Relaxed surfaces of Sc3Co2C3 (I4/mmm)

Miller indices refer to the conventional cell with roughly a = 3.3 Å, c = 18.7 Å. A slab's termination, or an adsorbate's site, needn't be the most stable one. Unless it was free, the lattice is the bulk crystal's, which may come from another functional.

A (001) slab (6 C, 4 Co and 6 Sc atoms), relaxed in r2SCAN:
16
Lattice="3.2883 0 0 0 3.2883 0 0 0 31.9301" pbc="T T F"
C 1.644 1.644 7.441
Sc 0 0 7.452
Co 1.644 1.644 9.264
Sc 0 0 11.132
C 1.644 1.644 11.136
Co 1.644 1.644 12.998
Sc 0 0 14.822
C 1.644 1.644 14.816
C 0 0 17.114
Sc 1.644 1.644 17.108
Co 0 0 18.932
C 0 0 20.794
Sc 1.644 1.644 20.798
Co 0 0 22.666
C 0 0 24.489
Sc 1.644 1.644 24.478

A (001) slab with H2O added as an adsorbate (24 C, 16 Co, 2 H, 1 O and 24 Sc atoms), relaxed in r2SCAN with the first 32 atoms held:
67
Lattice="6.5767 0 0 0 6.5767 0 0 0 31.9301" pbc="T T F"
Sc 0 0 6.202
Sc 3.288 0 6.202
C 1.644 1.644 6.191
C 4.933 1.644 6.191
Sc 0 3.288 6.202
Sc 3.288 3.288 6.202
C 1.644 4.933 6.191
C 4.933 4.933 6.191
Co 1.644 1.644 8.014
Co 4.933 1.644 8.014
Co 1.644 4.933 8.014
Co 4.933 4.933 8.014
Sc 0 0 9.882
Sc 3.288 0 9.882
C 1.644 1.644 9.886
C 4.933 1.644 9.886
Sc 0 3.288 9.882
Sc 3.288 3.288 9.882
C 1.644 4.933 9.886
C 4.933 4.933 9.886
Co 1.644 1.644 11.748
Co 4.933 1.644 11.748
Co 1.644 4.933 11.748
Co 4.933 4.933 11.748
Sc 0 0 13.572
Sc 3.288 0 13.572
C 1.644 1.644 13.566
C 4.933 1.644 13.566
Sc 0 3.288 13.572
Sc 3.288 3.288 13.572
C 1.644 4.933 13.566
C 4.933 4.933 13.566
C 0 0 15.868
C 3.289 0 15.859
Sc 1.644 1.644 15.858
Sc 4.933 1.644 15.856
C 0 3.288 15.868
C 3.289 3.288 15.859
Sc 1.644 4.933 15.856
Sc 4.933 4.933 15.857
Co 3.291 3.29 17.676
Co 6.575 3.29 17.686
Co 3.291 6.575 17.676
Co 6.575 6.575 17.686
C 3.288 0.001 19.535
Sc 4.933 1.644 19.528
C 3.288 3.288 19.535
Sc 1.644 4.933 19.527
C 0.002 0.001 19.552
Sc 1.645 1.644 19.559
C 0.002 3.287 19.552
Sc 4.933 4.933 19.562
Co 0.011 0.007 21.427
Co 3.278 0.002 21.407
Co 0.011 3.282 21.427
Co 3.278 3.286 21.407
Sc 4.923 1.644 23.152
C 3.286 3.292 23.225
Sc 1.645 4.933 23.177
Sc 4.929 4.933 23.23
C 3.286 6.573 23.225
C 6.568 3.294 23.256
C 6.568 6.571 23.256
Sc 1.664 1.644 23.371
H 0.57 0.877 25.482
H 0.57 2.411 25.482
O 1.158 1.644 25.605

A (001) slab with NH3 added as an adsorbate (24 C, 16 Co, 3 H, 1 N and 24 Sc atoms), relaxed in r2SCAN with the first 32 atoms held:
68
Lattice="6.5767 0 0 0 6.5767 0 0 0 31.9301" pbc="T T F"
Sc 0 0 6.202
Sc 3.288 0 6.202
C 1.644 1.644 6.191
C 4.933 1.644 6.191
Sc 0 3.288 6.202
Sc 3.288 3.288 6.202
C 1.644 4.933 6.191
C 4.933 4.933 6.191
Co 1.644 1.644 8.014
Co 4.933 1.644 8.014
Co 1.644 4.933 8.014
Co 4.933 4.933 8.014
Sc 0 0 9.882
Sc 3.288 0 9.882
C 1.644 1.644 9.886
C 4.933 1.644 9.886
Sc 0 3.288 9.882
Sc 3.288 3.288 9.882
C 1.644 4.933 9.886
C 4.933 4.933 9.886
Co 1.644 1.644 11.748
Co 4.933 1.644 11.748
Co 1.644 4.933 11.748
Co 4.933 4.933 11.748
Sc 0 0 13.572
Sc 3.288 0 13.572
C 1.644 1.644 13.566
C 4.933 1.644 13.566
Sc 0 3.288 13.572
Sc 3.288 3.288 13.572
C 1.644 4.933 13.566
C 4.933 4.933 13.566
C 0 0 15.865
C 3.289 0 15.864
Sc 1.644 1.644 15.859
Sc 4.933 1.644 15.856
C 0 3.289 15.864
C 3.289 3.289 15.863
Sc 1.644 4.933 15.856
Sc 4.933 4.933 15.857
Co 3.291 3.29 17.68
Co 6.575 3.291 17.681
Co 3.291 6.574 17.682
Co 6.575 6.575 17.683
C 0.002 0.001 19.546
C 3.288 0 19.544
Sc 4.933 1.644 19.523
C 0.001 3.287 19.544
C 3.288 3.287 19.542
Sc 1.645 4.932 19.523
Sc 1.644 1.644 19.559
Sc 4.933 4.932 19.562
Co 0.011 0.011 21.42
Co 3.279 0.012 21.417
Co 0.013 3.277 21.416
Co 3.275 3.276 21.414
Sc 4.933 1.644 23.146
Sc 1.645 4.932 23.147
C 3.29 3.289 23.237
C 6.574 3.289 23.24
Sc 4.932 4.931 23.209
C 3.291 6.573 23.241
C 6.572 6.571 23.245
Sc 1.647 1.646 23.388
N 1.575 1.561 25.72
H 0.87 0.868 25.943
H 2.46 1.268 26.113
H 1.304 2.448 26.124
